Relaxed structures from a DFT study of interstitial H near the interface of SiO2 on Si(110)

They can include metastable forms and reference structures, such as a clean host or a free molecule. Learned potentials proposed many of the starting structures, and made any amorphous part.

A periodic cell (H7O73Si152, charge -1), relaxed in r2SCAN:
232
Lattice="10.8886 0 0 0 11.5491 0 -0.1241 0.8352 31.0585" pbc="T T T"
Si 1.525 4.098 0.528
Si 1.504 0.317 0.606
Si 7.927 2.162 0.62
Si 7.957 6.078 0.625
Si 2.87 6.052 0.665
Si 1.437 7.899 0.668
Si 2.726 9.868 0.704
Si 6.64 0.205 0.838
Si 2.911 2.2 0.766
Si 6.666 4.132 0.842
Si 6.691 8.035 0.849
Si 8.081 9.921 0.802
Si 9.501 2.196 2.427
Si 0.031 4.111 2.429
Si 9.514 6.032 2.44
Si 0.013 0.293 2.484
Si -0.008 7.949 2.545
Si 9.543 9.901 2.618
Si 4.067 6.035 2.689
Si 3.993 9.877 2.691
Si 5.347 0.243 2.762
Si 4.048 2.199 2.79
Si 5.396 4.113 2.779
Si 5.383 7.986 2.767
Si 8.18 2.186 4.447
Si 1.286 0.271 4.502
Si 1.281 4.117 4.473
Si 8.183 6.03 4.453
Si 1.29 7.951 4.528
Si 6.811 0.26 4.577
Si 2.63 2.195 4.618
Si 6.827 4.11 4.597
Si 2.65 6.033 4.553
Si 6.821 7.958 4.596
Si 2.63 9.885 4.575
Si 8.176 9.888 4.553
Si 9.488 2.181 6.418
Si 10.841 4.111 6.426
Si 9.485 6.034 6.428
Si 5.412 0.259 6.478
Si 10.845 0.259 6.451
Si 4.044 2.187 6.497
Si 5.421 4.106 6.49
Si 4.045 6.026 6.464
Si 5.415 7.953 6.49
Si 10.845 7.951 6.47
Si 4.043 9.881 6.468
Si 9.495 9.88 6.491
Si 1.329 0.253 8.377
Si 6.755 0.252 8.404
Si 2.687 2.182 8.412
Si 8.119 2.177 8.353
Si 1.319 4.104 8.362
Si 6.758 4.102 8.416
Si 2.69 6.024 8.395
Si 8.116 6.028 8.361
Si 1.328 7.948 8.393
Si 6.754 7.95 8.424
Si 2.692 9.875 8.402
Si 8.117 9.876 8.402
Si 4.035 2.176 10.339
Si 9.48 2.171 10.279
Si 5.4 4.1 10.342
Si 10.842 4.098 10.288
Si 4.036 6.023 10.334
Si 9.477 6.02 10.285
Si 10.842 7.94 10.317
Si 4.038 9.868 10.339
Si 9.487 9.869 10.316
Si -0.042 11.796 10.3
Si 5.395 11.797 10.325
Si 5.402 7.946 10.356
Si 2.654 2.18 12.243
Si 8.124 2.169 12.211
Si 1.286 4.098 12.239
Si 8.133 6.021 12.227
Si 8.133 9.869 12.243
Si 1.312 11.789 12.233
Si 6.762 11.787 12.235
Si 6.766 4.1 12.258
Si 2.668 6.014 12.255
Si 1.297 7.933 12.26
Si 6.767 7.949 12.284
Si 2.654 9.853 12.253
Si 4.04 2.17 14.141
Si 9.468 2.157 14.134
Si 5.341 11.77 14.115
Si -0.044 4.081 14.2
Si 5.397 4.093 14.183
Si 4.049 6.035 14.173
Si 9.485 6.013 14.155
Si -0.051 7.942 14.204
Si 5.395 7.958 14.217
Si 3.994 9.85 14.191
Si 9.485 9.869 14.174
Si -0.047 11.799 14.157
Si 8.098 2.06 16.034
Si 8.097 5.993 16.046
Si 6.677 11.76 16.012
Si 2.737 2.176 16.083
Si 6.779 4.037 16.087
Si 1.385 4.099 16.067
Si 2.679 6.036 16.082
Si 2.645 9.882 16.15
Si 8.061 9.881 16.05
Si 1.312 11.836 16.086
Si 6.731 7.948 16.178
Si 1.282 7.953 16.167
H 9.801 3.641 16.628
Si 9.619 2.476 17.814
Si 9.534 5.918 17.873
Si 9.424 10.009 17.943
Si 4.095 2.176 18.025
Si 5.424 4.113 18.039
Si 4.05 6.023 17.992
Si 10.666 7.986 18.014
Si 5.408 11.777 17.99
Si 10.809 11.913 17.995
Si 0.254 4.197 18.107
Si 5.309 7.963 18.118
Si 3.951 9.96 18.141
O 8.48 2.859 18.964
H 3.192 2.158 19.216
O 8.524 5.597 19.162
O 8.539 10.11 19.345
O 0.872 11.745 19.35
O 6.397 11.683 19.311
O 6.309 4.192 19.448
O 1.205 4.513 19.436
O 3.261 6.121 19.441
O 3.045 10.235 19.512
O 6.109 7.704 19.564
Si 7.912 4.189 19.686
Si 7.423 10.855 20.234
Si 2.052 5.541 20.332
Si 0.272 8.023 20.298
Si 1.722 10.756 20.308
O 0.893 9.45 20.771
O 1.164 6.781 20.868
H 9.831 7.933 20.933
Si 6.128 8.189 21.094
O 6.681 9.71 21.115
O 8.321 4.077 21.236
O 8.064 11.919 21.276
O 2.611 4.755 21.62
O 2.013 11.557 21.678
O 4.651 8.21 21.781
O 7.002 7.2 22.066
O 3.092 2.218 22.348
O 5.016 4.022 22.435
Si 3.413 3.785 22.587
Si 8.78 4.582 22.68
Si 7.722 0.836 22.781
O 6.61 1.998 22.845
O 9.219 6.149 22.756
Si 2.135 1.041 22.906
O 10.035 3.727 23.211
Si 8.132 7.255 23.239
O 0.753 1.69 23.449
Si 6.144 3.421 23.435
Si 4.477 8.333 23.383
O 8.457 8.847 23.429
O 9.069 1.291 23.521
O 7.455 4.352 23.605
O 7.08 11.155 23.579
O 3.239 9.284 23.755
Si 10.246 2.299 23.946
O 4.149 6.864 24.01
O 5.853 8.919 24.024
O 3.001 4.069 24.138
Si 7.271 9.692 24.182
O 2.777 11.816 24.189
H 0.431 9.282 24.427
O 0.834 10.141 24.569
Si 2.436 10.316 24.711
O 7.856 6.832 24.806
O 5.428 3.308 24.899
Si 3.974 3.821 25.411
Si 3.639 6.709 25.543
O 10.13 2.538 25.557
O 2.029 6.941 25.633
O 7.628 9.887 25.751
O 10.305 7.157 25.912
O 9.089 4.884 26.128
Si 8.823 6.477 26.058
O 4.064 5.267 26.152
O 2.884 10.076 26.26
H 6.774 12.251 26.251
O 3.338 2.694 26.362
O 4.376 7.885 26.358
Si 9.473 3.435 26.731
Si 0.826 7.028 26.706
Si 6.815 10.88 26.758
O 5.328 10.316 26.93
Si 4.084 9.321 27.042
O 8.134 2.799 27.4
O 8.13 7.036 27.406
O 1.383 1.31 27.566
O 0.889 5.749 27.667
O 1.046 8.298 27.67
Si 2.664 2.273 27.752
O 10.486 3.572 27.993
O 7.497 10.848 28.225
O 9.875 12.015 28.34
O 2.182 3.62 28.52
O 9.71 9.413 28.487
Si 0.798 4.455 28.607
O 3.872 8.943 28.607
O 3.725 1.453 28.664
O 7.343 4.951 28.684
Si 0.553 12.117 28.737
O 5.924 2.815 28.841
Si 7.441 3.353 28.757
Si 7.402 6.551 28.759
O 5.899 7.157 28.84
Si 0.385 9.173 28.838
O 1.133 10.611 28.903
Si 8.949 10.79 28.879
Si 4.755 8.017 29.609
Si 4.811 2.037 29.706
O 8.294 2.923 30.081
O 8.282 6.971 30.069
O 0.679 1.325 30.166
O 0.55 4.865 30.152
O 0.495 8.501 30.301
O 3.747 7.022 30.402
O 8.865 10.87 30.486
O 5.54 0.872 30.553
O 5.519 9.003 30.635
H 3.538 10.699 30.616
O 4.025 3.027 30.718
H 5.584 5.031 30.767

A periodic cell (H7O73Si152, charge -1), relaxed in r2SCAN:
232
Lattice="10.8886 0 0 0 11.5491 0 -0.1241 0.8352 31.0585" pbc="T T T"
Si 1.525 4.098 0.525
Si 1.504 0.317 0.602
Si 7.928 2.16 0.622
Si 7.961 6.082 0.631
Si 2.869 6.049 0.671
Si 1.437 7.9 0.665
Si 2.727 9.869 0.699
Si 6.632 0.208 0.831
Si 2.91 2.201 0.761
Si 6.671 4.134 0.84
Si 6.69 8.038 0.849
Si 8.076 9.927 0.797
Si 9.502 2.199 2.426
Si 0.031 4.114 2.424
Si 9.518 6.038 2.442
Si 0.014 0.297 2.481
Si -0.005 7.956 2.543
Si 9.543 9.906 2.613
Si 4.068 6.041 2.692
Si 3.993 9.883 2.688
Si 5.347 0.248 2.758
Si 4.05 2.205 2.783
Si 5.399 4.119 2.774
Si 5.384 7.993 2.766
Si 8.183 2.193 4.445
Si 1.289 0.279 4.498
Si 1.283 4.124 4.469
Si 8.186 6.038 4.452
Si 1.293 7.961 4.527
Si 6.815 0.268 4.572
Si 2.633 2.203 4.611
Si 6.831 4.118 4.591
Si 2.651 6.04 4.553
Si 6.825 7.967 4.593
Si 2.633 9.894 4.573
Si 8.18 9.896 4.55
Si 10.849 0.271 6.449
Si 9.492 2.192 6.416
Si 10.846 4.122 6.424
Si 9.49 6.045 6.425
Si 5.418 0.272 6.474
Si 4.049 2.199 6.489
Si 5.426 4.118 6.483
Si 4.051 6.037 6.458
Si 5.419 7.964 6.486
Si 10.85 7.963 6.469
Si 4.048 9.893 6.465
Si 9.499 9.892 6.489
Si 1.333 0.268 8.374
Si 6.761 0.269 8.401
Si 2.694 2.195 8.406
Si 8.125 2.194 8.35
Si 1.328 4.118 8.357
Si 6.765 4.118 8.407
Si 2.699 6.038 8.388
Si 8.124 6.044 8.358
Si 1.339 7.963 8.388
Si 6.759 7.966 8.42
Si 2.697 9.892 8.399
Si 8.122 9.891 8.4
Si 4.038 2.194 10.337
Si 9.49 2.193 10.274
Si -0.033 4.116 10.29
Si 5.407 4.115 10.33
Si 4.045 6.04 10.325
Si 9.492 6.041 10.279
Si -0.027 7.961 10.314
Si 5.404 7.969 10.35
Si 4.043 9.893 10.337
Si 9.499 9.881 10.31
Si -0.04 11.816 10.297
Si 5.405 11.817 10.326
Si 2.664 2.195 12.248
Si 8.138 2.186 12.207
Si 1.298 4.124 12.243
Si 6.777 4.116 12.24
Si 2.672 6.038 12.24
Si 8.134 6.046 12.207
Si 8.154 9.877 12.241
Si 1.308 11.818 12.233
Si 6.793 11.796 12.225
Si 1.318 7.965 12.259
Si 6.765 7.969 12.278
Si 2.668 9.899 12.257
Si 4.072 2.148 14.129
Si 9.51 2.196 14.112
Si 5.382 4.099 14.139
Si 9.473 6.054 14.137
Si 5.425 11.797 14.132
Si -0.033 4.125 14.191
Si 4.029 6.036 14.163
Si -0.027 7.958 14.205
Si 5.352 7.983 14.188
Si 4.013 9.904 14.197
Si 9.506 9.881 14.177
Si -0.024 11.817 14.179
Si 8.195 2.226 16.042
Si 6.76 4.111 16.031
Si 7.968 6.118 15.954
Si 6.801 11.853 16.034
Si 2.806 2.148 16.098
Si 1.389 4.011 16.089
Si 2.667 5.973 16.079
Si 8.075 9.895 16.053
Si 1.35 11.836 16.109
Si 1.319 7.934 16.166
Si 6.623 8.032 16.164
Si 2.674 9.875 16.163
H 10.457 5.074 17.142
Si 9.466 6.041 17.691
Si 9.708 2.302 17.884
Si 9.441 9.931 17.945
Si 4.176 2.153 18.039
Si 5.49 4.098 18.015
Si 4.015 5.944 18.003
Si 10.716 7.966 18.022
Si -0.059 11.795 18
Si 5.493 11.772 17.979
Si 5.243 7.926 18.157
Si 3.983 9.975 18.157
Si 0.904 3.327 18.281
O 8.774 5.422 19.041
O 8.69 2.706 19.134
H 3.45 2.094 19.338
O 6.483 4.144 19.344
O 6.466 11.663 19.311
O 0.781 4.578 19.411
O 3.093 5.899 19.368
O 8.579 10.056 19.362
O 0.799 11.591 19.401
O 3.092 10.286 19.53
O 6.102 7.663 19.574
Si 8.072 4.104 19.653
Si 7.469 10.82 20.241
Si 1.865 5.401 20.283
Si 0.282 7.951 20.327
Si 1.737 10.683 20.343
O 1.007 9.32 20.803
O 1.123 6.687 20.918
H 9.828 7.931 20.939
Si 6.122 8.174 21.099
O 6.692 9.687 21.108
O 8.355 4.147 21.226
O 8.109 11.871 21.294
O 2.458 4.521 21.501
O 1.969 11.495 21.717
O 4.638 8.216 21.771
O 6.983 7.191 22.085
O 4.95 4.003 22.349
O 3.118 2.115 22.4
Si 3.355 3.707 22.531
Si 8.762 4.611 22.69
Si 7.709 0.839 22.769
O 6.613 2.021 22.755
O 9.211 6.174 22.797
Si 2.094 0.987 22.936
O 9.993 3.737 23.244
Si 8.108 7.269 23.265
O 0.719 1.693 23.428
Si 6.099 3.428 23.35
Si 4.453 8.335 23.373
O 8.419 8.864 23.438
O 9.033 1.298 23.549
O 7.391 4.384 23.551
O 7.028 11.179 23.57
O 3.202 9.266 23.749
Si 10.221 2.301 23.955
O 4.139 6.861 23.994
O 5.819 8.935 24.023
O 2.954 4.07 24.072
Si 7.231 9.718 24.179
O 2.686 11.77 24.244
H 0.398 9.182 24.457
O 0.786 10.045 24.614
Si 2.385 10.256 24.737
O 5.376 3.288 24.81
O 7.831 6.845 24.829
Si 3.931 3.804 25.343
Si 3.629 6.696 25.526
O 10.132 2.533 25.568
O 2.023 6.953 25.623
O 7.597 9.919 25.744
O 10.298 7.152 25.902
O 9.076 4.881 26.124
O 4.034 5.238 26.104
Si 8.816 6.476 26.063
H 6.702 0.714 26.271
O 3.304 2.68 26.307
O 2.864 10.019 26.274
O 4.383 7.85 26.36
Si 9.469 3.435 26.734
Si 0.819 7.027 26.698
Si 6.781 10.89 26.768
O 5.309 10.291 26.952
Si 4.076 9.282 27.05
O 8.132 2.795 27.402
O 8.142 7.039 27.419
O 1.383 1.299 27.557
O 0.891 5.739 27.646
Si 2.663 2.269 27.718
O 1.028 8.286 27.676
O 10.481 3.574 27.996
O 7.487 10.863 28.223
O 9.873 12.019 28.336
O 2.185 3.615 28.49
O 9.697 9.417 28.487
O 3.74 1.464 28.625
Si 0.805 4.452 28.594
O 3.859 8.902 28.614
O 7.369 4.951 28.695
Si 0.552 12.115 28.732
O 5.926 2.832 28.843
Si 7.448 3.352 28.763
Si 7.415 6.55 28.77
O 5.907 7.143 28.849
Si 0.371 9.171 28.839
O 1.125 10.606 28.9
Si 8.941 10.798 28.875
Si 4.758 7.997 29.619
Si 4.807 2.045 29.69
O 8.299 2.913 30.084
O 0.568 4.868 30.14
O 8.292 6.979 30.078
O 0.684 1.325 30.159
O 0.483 8.504 30.304
O 3.759 6.999 30.417
O 5.533 0.881 30.543
O 8.859 10.879 30.482
O 5.516 8.997 30.634
H 3.54 10.702 30.612
O 4.01 3.028 30.698
H 5.59 5.029 30.764

A periodic cell (H7O73Si152, net moment 1 μB), relaxed in r2SCAN:
232
Lattice="10.8886 0 0 0 11.5491 0 -0.1241 0.8352 31.0585" pbc="T T T"
Si 1.529 4.096 0.529
Si 1.507 0.315 0.602
Si 7.931 2.158 0.62
Si 7.964 6.08 0.633
Si 2.872 6.046 0.672
Si 1.442 7.897 0.664
Si 2.73 9.867 0.696
Si 6.635 0.206 0.829
Si 2.912 2.198 0.76
Si 6.676 4.132 0.84
Si 6.693 8.035 0.85
Si 8.077 9.925 0.798
Si 9.507 2.197 2.425
Si 0.034 4.112 2.427
Si 9.524 6.037 2.443
Si 0.018 0.294 2.481
Si -0.001 7.954 2.543
Si 9.547 9.904 2.612
Si 4.074 6.038 2.691
Si 3.997 9.881 2.685
Si 5.351 0.246 2.757
Si 4.056 2.203 2.782
Si 5.403 4.116 2.773
Si 5.387 7.991 2.767
Si 8.188 2.191 4.442
Si 8.191 6.037 4.45
Si 1.295 0.277 4.496
Si 1.289 4.122 4.468
Si 1.3 7.959 4.524
Si 8.184 9.894 4.548
Si 6.821 0.265 4.569
Si 2.638 2.2 4.609
Si 6.838 4.116 4.588
Si 2.656 6.039 4.55
Si 6.831 7.965 4.591
Si 2.638 9.892 4.571
Si 10.855 0.268 6.445
Si 9.499 2.19 6.412
Si 10.851 4.12 6.421
Si 9.497 6.044 6.422
Si 5.425 0.27 6.47
Si 4.058 2.196 6.484
Si 5.433 4.116 6.479
Si 4.059 6.035 6.453
Si 5.425 7.963 6.483
Si 10.856 7.962 6.465
Si 4.056 9.892 6.461
Si 9.507 9.89 6.484
Si 8.133 2.192 8.345
Si 1.343 0.265 8.368
Si 6.771 0.266 8.396
Si 2.701 2.193 8.398
Si 1.336 4.116 8.352
Si 6.774 4.116 8.402
Si 2.706 6.036 8.381
Si 8.131 6.043 8.354
Si 1.348 7.961 8.381
Si 6.767 7.964 8.414
Si 2.706 9.889 8.395
Si 8.129 9.888 8.394
Si 4.05 2.191 10.324
Si 9.5 2.189 10.268
Si -0.028 4.116 10.28
Si 5.415 4.115 10.323
Si 4.054 6.039 10.314
Si 9.501 6.043 10.274
Si -0.017 7.96 10.307
Si 5.414 7.965 10.344
Si 4.053 9.889 10.333
Si 9.509 9.88 10.301
Si -0.03 11.812 10.289
Si 5.414 11.814 10.319
Si 2.672 2.189 12.23
Si 8.145 2.184 12.198
Si 1.314 4.123 12.225
Si 6.788 4.116 12.232
Si 2.684 6.04 12.229
Si 8.146 6.044 12.204
Si 8.163 9.876 12.23
Si 1.317 11.811 12.224
Si 6.802 11.792 12.218
Si 1.326 7.966 12.254
Si 6.778 7.97 12.271
Si 2.681 9.895 12.255
Si 4.094 2.146 14.098
Si 9.518 2.185 14.107
Si 5.4 4.099 14.135
Si 4.059 6.047 14.14
Si 9.485 6.057 14.137
Si 5.436 11.791 14.127
Si -0.032 4.119 14.166
Si -0.024 7.964 14.197
Si 5.378 7.99 14.186
Si 4.019 9.9 14.2
Si 9.499 9.88 14.173
Si -0.022 11.806 14.164
Si 8.189 2.21 16.027
Si 1.495 4.041 15.978
Si 6.763 4.101 16.042
Si 7.98 6.101 15.954
Si 2.825 2.125 16.05
Si 2.709 6.03 16.057
Si 8.078 9.899 16.059
Si 1.338 11.834 16.097
Si 6.782 11.847 16.051
Si 1.308 7.948 16.16
Si 6.641 8.026 16.173
Si 2.677 9.881 16.171
H 10.447 5.035 17.26
Si 9.427 6.053 17.733
Si 9.622 2.241 17.924
Si 4.148 2.168 18.018
Si 5.476 4.105 18.016
Si 4.029 5.965 17.992
Si 10.715 7.961 18.031
Si 9.428 9.926 17.961
Si -0.049 11.778 18.015
Si 5.47 11.779 18.003
Si 0.637 3.573 18.065
Si 5.263 7.935 18.169
Si 3.98 9.97 18.171
O 8.744 5.415 19.071
H 3.255 2.172 19.217
O 8.631 2.695 19.16
O 3.082 5.903 19.337
O 6.458 11.685 19.319
O 6.444 4.146 19.362
O 0.825 4.525 19.399
O 8.559 10.064 19.365
O 0.847 11.631 19.393
O 3.099 10.274 19.546
O 6.108 7.662 19.584
Si 8.027 4.101 19.691
Si 1.886 5.391 20.28
Si 0.275 7.946 20.334
Si 7.452 10.83 20.256
Si 1.746 10.688 20.355
O 0.99 9.328 20.778
O 1.113 6.666 20.895
H 9.823 7.92 20.947
Si 6.116 8.175 21.114
O 6.668 9.695 21.105
O 8.334 4.14 21.25
O 8.105 11.876 21.299
O 2.478 4.514 21.486
O 1.966 11.494 21.726
O 4.629 8.207 21.775
O 6.988 7.195 22.087
O 3.118 2.111 22.39
O 4.957 3.997 22.353
Si 3.364 3.701 22.538
Si 8.755 4.609 22.717
Si 7.713 0.838 22.784
O 6.621 2.023 22.764
O 9.206 6.172 22.798
Si 2.098 0.989 22.948
O 9.991 3.731 23.246
Si 8.108 7.272 23.275
O 0.724 1.698 23.43
Si 6.098 3.424 23.368
Si 4.445 8.333 23.382
O 8.416 8.868 23.439
O 9.043 1.29 23.553
O 7.386 4.384 23.576
O 7.025 11.176 23.572
O 3.197 9.27 23.75
Si 10.225 2.298 23.966
O 4.132 6.858 23.997
O 5.817 8.933 24.018
O 2.952 4.067 24.069
Si 7.227 9.717 24.188
O 2.694 11.769 24.247
H 0.357 9.215 24.628
O 0.782 10.074 24.604
Si 2.382 10.257 24.746
O 5.364 3.277 24.817
O 7.835 6.847 24.836
Si 3.921 3.801 25.351
Si 3.628 6.695 25.534
O 10.136 2.533 25.574
O 2.023 6.952 25.632
O 7.591 9.917 25.751
O 10.302 7.159 25.904
O 9.085 4.883 26.123
O 4.031 5.235 26.106
Si 8.822 6.478 26.071
H 6.702 0.713 26.277
O 3.286 2.679 26.307
O 2.859 10.009 26.28
O 4.388 7.85 26.359
Si 9.471 3.436 26.741
Si 0.82 7.024 26.708
Si 6.776 10.891 26.778
O 5.303 10.293 26.957
Si 4.076 9.278 27.057
O 8.13 2.797 27.4
O 8.147 7.039 27.425
O 1.379 1.296 27.563
Si 2.658 2.266 27.724
O 0.887 5.737 27.654
O 1.028 8.288 27.68
O 10.479 3.573 28.004
O 7.484 10.859 28.231
O 9.87 12.017 28.339
O 2.183 3.613 28.497
O 9.696 9.414 28.489
O 3.741 1.464 28.625
Si 0.803 4.45 28.603
O 3.858 8.894 28.618
O 7.374 4.95 28.698
Si 0.548 12.113 28.738
O 5.927 2.832 28.843
Si 7.449 3.351 28.763
Si 7.419 6.549 28.775
Si 0.369 9.169 28.845
O 5.911 7.142 28.852
O 1.122 10.604 28.909
Si 8.94 10.795 28.878
Si 4.761 7.991 29.622
Si 4.808 2.044 29.69
O 8.3 2.909 30.084
O 0.566 4.866 30.148
O 8.297 6.978 30.082
O 0.68 1.325 30.164
O 0.482 8.499 30.309
O 3.764 6.992 30.421
O 5.535 0.88 30.543
O 8.863 10.874 30.486
O 5.516 8.993 30.639
H 3.546 10.701 30.611
O 4.013 3.026 30.701
H 5.593 5.028 30.766

A periodic cell (H7O73Si152, charge -1), relaxed in r2SCAN:
232
Lattice="10.8886 0 0 0 11.5491 0 -0.1241 0.8352 31.0585" pbc="T T T"
Si 1.523 4.102 0.532
Si 1.506 0.324 0.61
Si 7.929 2.17 0.628
Si 7.96 6.087 0.632
Si 2.868 6.054 0.677
Si 1.439 7.905 0.672
Si 2.727 9.876 0.706
Si 6.641 0.215 0.849
Si 2.913 2.208 0.771
Si 6.67 4.141 0.849
Si 8.08 9.931 0.807
Si 6.691 8.044 0.853
Si 9.503 2.21 2.434
Si 0.031 4.125 2.433
Si 9.517 6.048 2.446
Si 0.015 0.308 2.489
Si -0.005 7.965 2.55
Si 9.545 9.916 2.622
Si 4.067 6.049 2.698
Si 3.993 9.892 2.695
Si 5.348 0.258 2.771
Si 4.049 2.214 2.795
Si 5.398 4.127 2.783
Si 5.383 8.001 2.77
Si 1.288 0.291 4.507
Si 8.181 2.206 4.453
Si 1.282 4.137 4.477
Si 8.184 6.051 4.456
Si 1.293 7.973 4.533
Si 6.813 0.28 4.585
Si 2.631 2.215 4.622
Si 6.829 4.13 4.601
Si 2.651 6.053 4.56
Si 6.822 7.979 4.599
Si 2.632 9.906 4.58
Si 8.178 9.909 4.557
Si 9.49 2.208 6.425
Si 10.842 4.138 6.429
Si 9.486 6.061 6.43
Si 5.416 0.287 6.486
Si 10.846 0.285 6.456
Si 4.047 2.214 6.501
Si 5.424 4.133 6.494
Si 4.048 6.053 6.468
Si 5.416 7.98 6.492
Si 10.848 7.978 6.474
Si 4.045 9.909 6.473
Si 9.496 9.907 6.495
Si 1.329 0.285 8.382
Si 6.759 0.286 8.413
Si 2.688 2.214 8.415
Si 8.122 2.212 8.361
Si 1.321 4.136 8.363
Si 6.761 4.136 8.419
Si 2.693 6.056 8.397
Si 8.119 6.063 8.361
Si 1.332 7.981 8.395
Si 6.755 7.984 8.424
Si 2.694 9.909 8.407
Si 8.119 9.908 8.405
Si 5.399 0.288 10.336
Si 10.844 0.286 10.304
Si 4.035 2.214 10.342
Si 9.484 2.212 10.286
Si 5.402 4.136 10.344
Si 10.846 4.139 10.29
Si 4.041 6.061 10.333
Si 9.482 6.064 10.282
Si -0.035 7.982 10.322
Si 4.04 9.911 10.344
Si 9.49 9.905 10.318
Si 5.402 7.987 10.354
Si 2.652 2.221 12.245
Si 8.128 2.21 12.22
Si 1.292 4.15 12.237
Si 2.676 6.06 12.25
Si 8.13 6.066 12.215
Si 8.135 9.907 12.244
Si 1.305 11.836 12.237
Si 6.769 11.828 12.247
Si 6.769 4.139 12.259
Si 1.312 7.985 12.265
Si 6.761 7.993 12.283
Si 2.663 9.917 12.261
Si 4.043 2.2 14.14
Si 9.505 2.214 14.129
Si 9.46 6.075 14.145
Si -0.05 4.146 14.189
Si 5.396 4.122 14.181
Si 4.052 6.07 14.167
Si -0.045 7.981 14.199
Si 5.363 8.018 14.199
Si 3.998 9.923 14.207
Si 9.485 9.901 14.175
Si -0.045 11.83 14.172
Si 5.391 11.834 14.159
Si 1.392 4.103 16.038
Si 8.011 6.131 15.999
Si 8.057 9.938 16.046
Si 2.732 2.176 16.076
Si 8.211 2.234 16.068
Si 6.775 4.13 16.085
Si 2.684 6.045 16.073
Si 1.303 11.843 16.112
Si 6.776 11.888 16.051
Si 1.281 7.962 16.169
Si 6.657 8.052 16.162
Si 2.647 9.892 16.169
H 9.65 4.409 16.624
Si 9.51 5.773 17.723
Si 9.414 9.942 17.94
Si 4.093 2.162 18.009
Si 9.646 2.352 17.953
Si 5.417 4.095 18.034
Si 4.031 6.001 18.002
Si 10.627 7.908 17.971
Si 5.447 11.791 17.988
Si 10.812 11.819 18.043
Si 0.254 4.173 18.068
Si 5.284 7.954 18.137
Si 3.979 9.971 18.149
O 8.471 5.415 18.972
O 8.532 2.683 19.143
H 3.206 2.137 19.209
O 8.52 10.067 19.338
O 6.406 11.686 19.333
O 6.303 4.049 19.442
O 1.281 4.198 19.393
O 3.167 6.042 19.408
O 0.844 11.591 19.401
O 3.125 10.277 19.545
O 6.107 7.68 19.569
Si 7.905 4.079 19.679
Si 0.263 7.897 20.243
Si 7.427 10.83 20.239
Si 1.994 5.351 20.273
Si 1.753 10.638 20.341
O 1.05 9.239 20.744
O 0.992 6.526 20.755
H 9.837 7.931 20.918
Si 6.128 8.169 21.099
O 6.669 9.694 21.117
O 8.306 4.155 21.228
O 8.092 11.869 21.292
O 2.589 4.658 21.598
O 1.959 11.446 21.727
O 4.65 8.183 21.786
O 7.009 7.188 22.072
O 3.086 2.129 22.334
O 5 3.963 22.416
Si 3.401 3.7 22.569
Si 8.77 4.587 22.688
Si 7.729 0.805 22.786
O 6.639 1.989 22.82
O 9.226 6.147 22.799
Si 2.109 0.977 22.915
O 10.007 3.693 23.196
Si 8.128 7.252 23.257
O 0.742 1.668 23.444
Si 6.141 3.397 23.42
Si 4.471 8.308 23.387
O 8.447 8.845 23.44
O 9.068 1.247 23.549
O 7.435 4.351 23.6
O 7.049 11.142 23.582
O 3.228 9.253 23.759
Si 10.236 2.276 23.948
O 4.145 6.838 24.013
O 5.843 8.9 24.034
O 2.991 3.999 24.119
Si 7.254 9.683 24.192
O 2.745 11.776 24.215
H 0.426 9.224 24.41
O 0.819 10.078 24.596
Si 2.421 10.27 24.726
O 7.841 6.833 24.823
O 5.425 3.275 24.883
Si 3.968 3.781 25.394
Si 3.632 6.681 25.545
O 10.128 2.535 25.556
O 2.025 6.931 25.637
O 7.617 9.887 25.757
O 10.3 7.15 25.912
O 9.083 4.879 26.131
O 4.045 5.229 26.132
Si 8.819 6.473 26.065
O 2.881 10.036 26.27
H 6.731 12.24 26.259
O 3.346 2.66 26.361
O 4.377 7.846 26.37
Si 9.472 3.43 26.733
Si 0.82 7.024 26.709
Si 6.799 10.871 26.768
O 5.324 10.28 26.952
Si 4.081 9.284 27.052
O 8.134 2.794 27.406
O 8.135 7.034 27.418
O 1.384 1.3 27.571
O 0.884 5.745 27.67
O 1.035 8.291 27.676
Si 2.667 2.262 27.755
O 10.487 3.566 27.993
O 7.493 10.855 28.23
O 9.874 12.016 28.344
O 2.184 3.616 28.511
O 9.702 9.414 28.496
Si 0.8 4.449 28.607
O 3.86 8.914 28.618
O 3.724 1.451 28.677
O 7.353 4.948 28.693
Si 0.552 12.114 28.743
O 5.924 2.817 28.846
Si 7.444 3.35 28.764
Si 7.408 6.548 28.77
Si 0.378 9.17 28.844
O 5.903 7.149 28.853
O 1.128 10.607 28.911
Si 8.945 10.793 28.883
Si 4.757 8.006 29.622
Si 4.811 2.043 29.715
O 8.295 2.921 30.088
O 8.288 6.974 30.078
O 0.679 1.327 30.17
O 0.556 4.86 30.153
O 0.491 8.501 30.309
O 3.758 7.01 30.423
O 8.861 10.879 30.49
O 5.539 0.882 30.566
O 5.519 9.004 30.637
H 3.541 10.708 30.619
O 4.025 3.038 30.721
H 5.59 5.039 30.772
